Relaxed crystal structures

K2Cd6Te7 (P42nm), relaxed in r2SCAN+rVV10:
{"group": "P4_2nm", "cell": {"a": 15.52, "c": 4.478}, "sites": [["K", "4c", 0.3506, 0.3506, 0.92], ["Cd", "4c", 0.1094, 0.1094, 0.4096], ["Cd", "8d", 0.3586, 0.1033, -0.0643], ["Te", "2a", 0, 0, 0.6982], ["Te", "4c", 0.1854, 0.1854, -0.0737], ["Te", "8d", 0.313, 0.9308, -0.0646]]}

Mg3Cd4SnTe8 (R3m), relaxed in r2SCAN+rVV10:
{"group": "R3m", "cell": {"a": 9.171, "c": 23.116}, "sites": [["Sn", "3a", 0, 0, -0.006], ["Cd", "3a", 0, 0, 0.475], ["Cd", "9b", 0.4995, 0.5005, -0.0247], ["Mg", "9b", 0.8288, 0.1712, 0.1447], ["Te", "3a", 0, 0, 0.1311], ["Te", "3a", 0, 0, 0.5985], ["Te", "9b", 0.5017, 0.4983, 0.0992], ["Te", "9b", 0.1656, 0.8344, 0.9325]]}

BaCdTe2 (P3m1), relaxed in r2SCAN+rVV10:
{"group": "P3m1", "cell": {"a": 4.789, "c": 7.955}, "sites": [["Ba", "1a", 0, 0, 0], ["Te", "1b", "1/3", "2/3", 0.2925], ["Te", "1c", "2/3", "1/3", 0.771], ["Cd", "1c", "2/3", "1/3", 0.4304]]}

KCd2AlTe4 (I-42m), relaxed in r2SCAN+rVV10:
{"group": "I-42m", "cell": {"a": 7.429, "c": 9.921}, "sites": [["Al", "2a", 0, 0, 0], ["K", "2b", 0, 0, 0.5], ["Cd", "4d", 0, 0.5, 0.25], ["Te", "8i", 0.2094, 0.2094, 0.1377]]}

NaCd2AlTe4 (Pmn21), relaxed in r2SCAN+rVV10:
{"group": "Pmn2_1", "cell": {"a": 9.469, "b": 7.756, "c": 7.481}, "sites": [["Al", "2a", 0, 0.1802, 0], ["Na", "2a", 0, 0.8439, 0.4924], ["Cd", "4b", 0.2547, 0.3302, 0.5014], ["Te", "2a", 0, 0.2053, 0.3487], ["Te", "2a", 0, 0.8561, 0.897], ["Te", "4b", 0.2289, 0.3256, 0.8789]]}

KCd2AlTe4 (Pmn21), relaxed in r2SCAN:
{"group": "Pmn2_1", "cell": {"a": 10.235, "b": 7.696, "c": 7.513}, "sites": [["Al", "2a", 0, 0.1886, 0], ["K", "2a", 0, 0.8519, 0.4666], ["Cd", "4b", 0.2565, 0.332, 0.4963], ["Te", "2a", 0, 0.2759, 0.3365], ["Te", "2a", 0, 0.8524, 0.9291], ["Te", "4b", 0.2123, 0.3232, 0.87]]}

Li2Cd3Te4 (P-43m), relaxed in r2SCAN+rVV10:
{"group": "P-43m", "cell": {"a": 6.511}, "sites": [["Li", "1a", 0, 0, 0], ["Li", "1b", 0.5, 0.5, 0.5], ["Cd", "3c", 0, 0.5, 0.5], ["Te", "4e", 0.2461, 0.2461, 0.2461]]}
